Relaxed point defects in Nd3Se2I5 (Pnma)

Each is one defect in a periodic cell, named by the atoms that it adds and removes. Nearby atoms may have rearranged, and its site needn't be the most stable one. Unless it was free, the lattice is the bulk crystal's, which may come from another functional.

One interstitial H atom (HI80Nd48Se32, charge +1), relaxed in r2SCAN+rVV10:
161
Lattice="15.3811 0 0 7.6906 0 -14.5259 0 24.053 0" pbc="T T T"
Nd 12.452 2.603 -14.081
Nd 20.139 2.597 -14.079
Nd 8.023 6.029 -14.018
Nd 15.711 6.033 -14.02
Nd 12.444 9.494 -14.015
Nd 20.124 9.472 -14.029
I 10.254 18.037 -13.508
I 17.949 18.03 -13.544
I 7.843 21.227 -13.491
I 15.532 21.216 -13.49
I 10.131 0.545 -13.401
I 17.811 0.558 -13.401
I 15.533 14.891 -13.429
I 10.117 11.506 -13.281
I 17.812 11.503 -13.295
I 7.866 14.896 -13.309
Se 10.233 4.246 -13.109
Se 17.929 4.252 -13.115
Se 10.25 7.797 -13.091
Se 17.934 7.797 -13.087
Se 14.086 4.244 -12.256
Se 21.779 4.24 -12.255
Se 14.075 7.805 -12.233
Se 21.766 7.804 -12.234
I 13.967 0.542 -12.064
I 21.651 0.533 -12.071
I 13.985 11.511 -11.971
I 19.36 21.225 -11.963
I 21.652 11.482 -11.931
I 11.721 14.905 -11.896
I 19.36 14.89 -11.91
I 11.689 21.226 -11.946
I 6.416 18.109 -11.823
I 14.147 18.084 -11.842
Nd 8.598 2.549 -11.344
Nd 16.294 2.568 -11.336
Nd 11.871 6.012 -11.319
Nd 19.563 6.01 -11.315
Nd 8.619 9.424 -11.265
Nd 16.298 9.447 -11.278
H 8.944 15.999 -10.929
Nd 6.775 21.516 -10.485
Nd 14.492 21.527 -10.466
Nd 6.64 14.422 -10.354
Nd 14.512 14.578 -10.405
Nd 18.881 18.065 -10.419
Nd 11.316 18.155 -10.408
I 16.662 6.033 -9.894
I 8.971 6.073 -9.886
I 11.38 2.866 -9.832
I 19.084 2.859 -9.835
I 11.408 9.21 -9.773
I 19.082 9.187 -9.768
I 9.11 23.533 -9.769
I 16.812 23.551 -9.766
I 9.126 12.587 -9.669
I 16.833 12.577 -9.647
Se 9.014 16.265 -9.463
Se 16.684 16.285 -9.474
Se 8.994 19.838 -9.505
Se 16.691 19.856 -9.482
Se 5.108 19.871 -8.654
Se 5.151 16.278 -8.631
Se 12.848 16.272 -8.632
Se 12.865 19.872 -8.624
I 5.288 23.54 -8.428
I 12.972 23.541 -8.429
I 7.554 2.864 -8.321
I 15.241 2.855 -8.311
I 15.243 9.178 -8.255
I 5.225 12.55 -8.282
I 13.024 12.547 -8.339
I 5.128 6.003 -8.18
I 12.814 6.008 -8.188
I 7.532 9.207 -8.249
Nd 15.064 18.069 -7.705
Nd 7.26 18.174 -7.703
Nd 10.626 21.553 -7.719
Nd 18.304 21.578 -7.699
Nd 10.734 14.506 -7.61
Nd 18.294 14.644 -7.629
Nd 4.766 2.591 -6.817
Nd 12.45 2.589 -6.816
Nd 8.025 6.028 -6.752
Nd 15.715 6.014 -6.759
Nd 4.738 9.453 -6.739
Nd 12.462 9.458 -6.749
I 10.229 17.977 -6.374
I 17.957 18.006 -6.276
I 7.867 14.87 -6.246
I 7.838 21.2 -6.216
I 15.543 21.205 -6.195
I 10.119 0.538 -6.139
I 17.818 0.542 -6.127
I 10.142 11.499 -6.052
I 15.516 14.885 -6.145
I 17.801 11.484 -6.006
Se 10.233 4.238 -5.847
Se 17.925 4.231 -5.844
Se 10.243 7.8 -5.825
Se 17.928 7.778 -5.814
Se 6.4 4.232 -4.992
Se 14.086 4.232 -4.992
Se 6.388 7.791 -4.958
Se 14.084 7.784 -4.964
I 6.272 0.527 -4.799
I 13.956 0.526 -4.8
I 6.295 11.495 -4.712
I 13.976 11.489 -4.688
I 3.991 21.203 -4.692
I 11.665 21.18 -4.712
I 3.998 14.871 -4.632
I 11.696 14.875 -4.624
I 6.409 18.039 -4.598
I 14.101 18.062 -4.585
Nd 8.598 2.546 -4.07
Nd 16.283 2.546 -4.066
Nd 11.869 6.004 -4.057
Nd 4.179 5.995 -4.05
Nd 8.606 9.439 -4.002
Nd 16.299 9.431 -3.995
Nd 6.795 14.568 -3.167
Nd 11.206 18.042 -3.171
Nd 6.772 21.502 -3.181
Nd 14.46 21.498 -3.193
Nd 14.493 14.57 -3.117
Nd 3.505 18.037 -3.142
I 3.694 2.848 -2.571
I 11.387 2.854 -2.569
I 8.976 6.06 -2.624
I 16.664 6.051 -2.616
I 3.718 9.196 -2.509
I 11.403 9.208 -2.518
I 1.416 23.527 -2.501
I 9.113 23.528 -2.508
I 1.436 12.57 -2.379
I 9.127 12.563 -2.415
Se 8.994 19.829 -2.25
Se 1.292 16.269 -2.165
Se 8.99 16.267 -2.238
Se 1.303 19.835 -2.236
Se 5.159 16.267 -1.374
Se 12.846 16.28 -1.358
Se 5.138 19.825 -1.384
Se 12.818 19.831 -1.396
I 5.277 23.535 -1.169
I 12.958 23.53 -1.174
I 7.553 2.862 -1.052
I 5.28 12.584 -1.079
I 15.242 2.86 -1.045
I 7.542 9.187 -0.985
I 15.237 9.191 -0.975
I 12.987 12.594 -1.036
I 5.127 5.991 -0.928
I 12.819 6.012 -0.931
Nd 7.366 18.059 -0.468
Nd 2.943 21.533 -0.462
Nd 10.626 21.53 -0.46
Nd 2.952 14.608 -0.382
Nd 10.624 14.613 -0.417
Nd 15.042 18.092 -0.443

One interstitial H atom (HI80Nd48Se32, charge -1), relaxed in r2SCAN+rVV10:
161
Lattice="15.3811 0 0 7.6906 0 -14.5259 0 24.053 0" pbc="T T T"
Nd 12.437 9.456 -14.151
Nd 20.079 2.543 -14.128
Nd 8.051 5.944 -14.081
Nd 15.682 6.036 -14.106
Nd 20.135 9.429 -14.132
Nd 12.82 2.411 -13.945
I 10.254 17.961 -13.582
I 17.949 18.012 -13.573
I 10.171 0.524 -13.454
I 17.756 0.457 -13.488
I 7.82 14.854 -13.494
I 15.528 14.858 -13.501
I 7.861 21.18 -13.487
I 15.536 21.163 -13.451
H 14.913 2.119 -13.384
I 10.111 11.489 -13.409
I 17.823 11.478 -13.399
Se 10.3 4.196 -13.181
Se 17.848 4.189 -13.233
Se 10.205 7.804 -13.209
Se 17.916 7.776 -13.19
Se 21.752 4.189 -12.329
Se 21.751 7.749 -12.333
Se 14.056 7.828 -12.327
Se 14.037 4.377 -12.195
I 21.655 0.508 -12.097
I 13.974 11.493 -12.074
I 21.649 11.473 -12.09
I 11.679 14.839 -11.955
I 19.374 14.857 -11.968
I 11.668 21.095 -11.957
I 19.38 21.187 -11.977
I 6.412 18.024 -11.884
I 14.112 17.986 -11.86
I 13.699 0.281 -11.73
Nd 16.052 2.405 -11.581
Nd 8.632 2.537 -11.44
Nd 19.509 5.946 -11.438
Nd 11.801 6.047 -11.402
Nd 8.569 9.429 -11.389
Nd 16.29 9.43 -11.355
Nd 6.781 14.574 -10.474
Nd 14.476 14.571 -10.477
Nd 6.789 21.489 -10.475
Nd 11.204 18.004 -10.448
Nd 18.899 18.028 -10.447
Nd 14.451 21.444 -10.415
I 8.919 6.038 -9.985
I 16.66 6.136 -9.96
I 18.959 2.842 -9.948
I 11.363 9.211 -9.891
I 19.101 9.212 -9.877
I 11.346 2.853 -9.817
I 9.101 12.546 -9.771
I 16.809 12.56 -9.769
I 9.153 23.479 -9.794
I 16.797 23.466 -9.762
Se 8.99 16.237 -9.517
Se 16.689 16.24 -9.521
Se 8.982 19.787 -9.527
Se 16.688 19.785 -9.504
Se 12.835 16.232 -8.66
Se 5.145 16.251 -8.673
Se 5.149 19.81 -8.673
Se 12.825 19.764 -8.638
I 5.261 23.517 -8.464
I 7.535 2.83 -8.413
I 15.185 2.867 -8.436
I 7.527 9.178 -8.352
I 12.959 12.549 -8.441
I 5.275 12.56 -8.435
I 5.106 5.976 -8.318
I 12.807 6.076 -8.278
I 15.234 9.23 -8.327
I 12.997 23.424 -8.241
Nd 10.625 14.551 -7.728
Nd 18.322 14.572 -7.723
Nd 7.357 18.025 -7.748
Nd 15.06 18.006 -7.733
Nd 10.614 21.446 -7.707
Nd 18.32 21.489 -7.732
Nd 4.724 2.584 -6.953
Nd 8.001 6.019 -6.863
Nd 15.7 6.009 -6.856
Nd 12.436 9.449 -6.869
Nd 4.737 9.463 -6.853
Nd 12.475 2.527 -6.84
I 10.251 18.05 -6.303
I 17.96 18.028 -6.301
I 10.117 0.499 -6.172
I 17.792 0.549 -6.163
I 7.842 14.871 -6.221
I 15.531 14.87 -6.225
I 7.82 21.203 -6.232
I 15.554 21.178 -6.193
I 10.114 11.482 -6.138
I 17.809 11.504 -6.136
Se 10.247 4.24 -5.975
Se 17.921 4.237 -5.921
Se 10.23 7.786 -5.931
Se 17.918 7.78 -5.917
Se 6.37 4.236 -5.132
Se 14.099 4.222 -5.064
Se 6.368 7.787 -5.071
Se 14.072 7.784 -5.063
I 6.22 0.537 -4.848
I 6.289 11.482 -4.811
I 13.965 11.498 -4.827
I 13.988 0.552 -4.74
I 3.998 14.859 -4.702
I 11.683 14.872 -4.713
I 3.999 21.209 -4.707
I 11.696 21.195 -4.688
I 6.408 18.037 -4.614
I 14.108 18.024 -4.601
Nd 8.583 2.541 -4.256
Nd 11.866 5.999 -4.157
Nd 16.348 2.585 -4.073
Nd 4.174 5.992 -4.128
Nd 8.6 9.419 -4.092
Nd 16.276 9.456 -4.123
Nd 6.784 14.586 -3.203
Nd 14.467 14.595 -3.205
Nd 3.515 18.049 -3.171
Nd 11.209 18.048 -3.174
Nd 6.79 21.489 -3.211
Nd 14.488 21.507 -3.19
I 16.653 6.009 -2.701
I 8.983 6.198 -2.74
I 3.683 9.231 -2.651
I 11.342 2.881 -2.647
I 11.419 9.234 -2.631
I 9.115 23.516 -2.556
I 3.707 2.883 -2.509
I 1.412 12.58 -2.503
I 9.119 12.576 -2.512
I 1.463 23.525 -2.518
Se 1.299 16.267 -2.266
Se 8.993 16.267 -2.26
Se 8.987 19.817 -2.253
Se 1.317 19.839 -2.238
I 7.518 3.065 -1.382
Se 5.148 16.264 -1.405
Se 12.834 16.267 -1.402
Se 5.144 19.826 -1.397
Se 12.839 19.829 -1.395
I 5.254 12.577 -1.178
I 12.958 12.573 -1.181
I 12.955 23.522 -1.181
I 15.207 2.836 -1.08
I 15.234 9.192 -1.105
I 7.559 9.262 -1.07
I 5.373 23.511 -1.137
I 12.825 6.022 -1.022
I 5.117 6.172 -1.015
Nd 2.927 14.597 -0.453
Nd 10.627 14.583 -0.465
Nd 7.359 18.038 -0.474
Nd 15.054 18.044 -0.487
Nd 2.96 21.541 -0.451
Nd 10.612 21.507 -0.468

One interstitial H atom (HI80Nd48Se32, atomic moments summing to 0.6 μB), relaxed in r2SCAN+rVV10:
161
Lattice="15.3811 0 0 7.6906 0 -14.5259 0 24.053 0" pbc="T T T"
Nd 12.456 2.602 -14.124
Nd 20.146 2.593 -14.117
Nd 15.714 6.036 -14.051
Nd 8.026 6.036 -14.048
Nd 12.436 9.513 -14.024
Nd 20.128 9.497 -14.032
I 7.769 14.846 -13.575
I 10.25 17.983 -13.551
I 17.946 18.008 -13.556
I 7.853 21.18 -13.493
I 15.544 21.206 -13.507
I 10.131 0.543 -13.442
I 17.819 0.54 -13.438
I 15.513 14.878 -13.425
I 10.108 11.512 -13.283
I 17.793 11.497 -13.296
Se 10.233 4.243 -13.146
Se 17.924 4.241 -13.148
Se 10.25 7.803 -13.111
Se 17.937 7.796 -13.113
Se 14.091 4.239 -12.292
Se 21.783 4.236 -12.291
Se 14.071 7.802 -12.261
Se 21.767 7.802 -12.258
I 13.957 0.535 -12.108
I 21.657 0.523 -12.118
I 13.975 11.499 -11.97
I 21.662 11.495 -11.977
I 11.683 21.206 -11.986
I 19.388 21.19 -11.994
I 11.685 14.882 -11.905
I 19.341 14.861 -11.913
I 14.129 18.074 -11.861
I 6.438 18.004 -11.849
Nd 8.598 2.535 -11.382
Nd 16.288 2.54 -11.379
Nd 11.871 6.005 -11.35
Nd 19.562 6.004 -11.352
Nd 8.611 9.445 -11.283
Nd 16.297 9.44 -11.291
H 8.761 15.327 -10.918
Nd 6.772 14.569 -10.482
Nd 6.792 21.468 -10.479
Nd 14.481 21.473 -10.487
Nd 14.479 14.564 -10.4
Nd 18.899 18.016 -10.425
Nd 11.262 18.068 -10.432
I 11.381 2.847 -9.872
I 19.073 2.848 -9.874
I 16.664 6.045 -9.919
I 8.975 6.059 -9.919
I 11.401 9.193 -9.784
I 19.085 9.188 -9.788
I 9.117 23.514 -9.808
I 16.804 23.514 -9.814
I 16.799 12.556 -9.657
I 9.118 12.572 -9.631
Se 16.675 16.257 -9.482
Se 9.006 19.811 -9.511
Se 16.697 19.821 -9.518
Se 9.062 16.293 -9.425
Se 5.141 19.824 -8.675
Se 12.849 19.833 -8.652
Se 5.147 16.26 -8.638
Se 12.852 16.265 -8.628
I 5.286 23.526 -8.481
I 12.967 23.528 -8.481
I 7.56 2.847 -8.359
I 15.247 2.844 -8.353
I 7.532 9.186 -8.27
I 15.225 9.177 -8.273
I 5.256 12.567 -8.334
I 12.978 12.561 -8.33
I 5.128 5.98 -8.224
I 12.823 5.98 -8.221
Nd 18.332 21.526 -7.75
Nd 18.315 14.611 -7.658
Nd 7.33 18.058 -7.711
Nd 15.064 18.054 -7.72
Nd 10.637 21.524 -7.746
Nd 10.66 14.58 -7.615
Nd 4.767 2.595 -6.86
Nd 12.455 2.595 -6.857
Nd 8.023 6.032 -6.787
Nd 15.718 6.029 -6.785
Nd 4.747 9.515 -6.77
Nd 12.444 9.493 -6.76
I 10.255 18 -6.288
I 17.962 18.016 -6.293
I 10.128 0.542 -6.183
I 17.819 0.541 -6.183
I 7.836 14.874 -6.17
I 7.853 21.197 -6.243
I 15.55 21.208 -6.243
I 15.526 14.889 -6.139
I 10.12 11.498 -6.011
I 17.795 11.5 -6.027
Se 10.231 4.237 -5.88
Se 17.925 4.236 -5.883
Se 10.247 7.793 -5.85
Se 17.941 7.797 -5.853
Se 6.402 4.233 -5.029
Se 14.09 4.234 -5.027
Se 6.379 7.799 -5
Se 14.078 7.793 -4.993
I 6.273 0.524 -4.856
I 13.96 0.524 -4.856
I 6.28 11.49 -4.695
I 13.981 11.485 -4.703
I 3.992 21.213 -4.728
I 11.675 21.212 -4.731
I 4.008 14.872 -4.649
I 11.704 14.869 -4.619
I 6.417 18.073 -4.592
I 14.097 18.093 -4.598
Nd 8.597 2.53 -4.117
Nd 16.285 2.531 -4.119
Nd 4.18 6.001 -4.092
Nd 11.869 6 -4.088
Nd 8.604 9.429 -4.021
Nd 16.304 9.432 -4.023
Nd 3.52 18.039 -3.17
Nd 11.2 18.034 -3.167
Nd 6.777 21.472 -3.222
Nd 14.466 21.458 -3.23
Nd 6.786 14.56 -3.144
Nd 14.491 14.55 -3.11
I 8.968 6.058 -2.661
I 16.667 6.052 -2.655
I 3.689 2.839 -2.614
I 11.379 2.848 -2.607
I 3.713 9.187 -2.518
I 11.396 9.184 -2.524
I 1.412 23.513 -2.549
I 9.111 23.513 -2.544
I 1.438 12.551 -2.4
I 9.101 12.552 -2.392
Se 1.306 16.275 -2.259
Se 1.313 19.824 -2.253
Se 8.998 19.826 -2.255
Se 8.981 16.262 -2.231
Se 5.155 16.271 -1.379
Se 12.829 16.269 -1.38
Se 5.138 19.826 -1.397
Se 12.83 19.818 -1.402
I 5.278 23.528 -1.22
I 12.967 23.521 -1.223
I 7.557 2.847 -1.096
I 15.243 2.849 -1.097
I 5.256 12.58 -1.068
I 12.921 12.555 -1.09
I 5.131 5.969 -0.965
I 12.822 5.982 -0.961
I 7.529 9.179 -1.005
I 15.228 9.183 -1.005
Nd 15.052 18.041 -0.477
Nd 7.363 18.056 -0.473
Nd 2.942 21.53 -0.486
Nd 10.641 21.52 -0.482
Nd 2.926 14.635 -0.409
Nd 10.613 14.62 -0.404
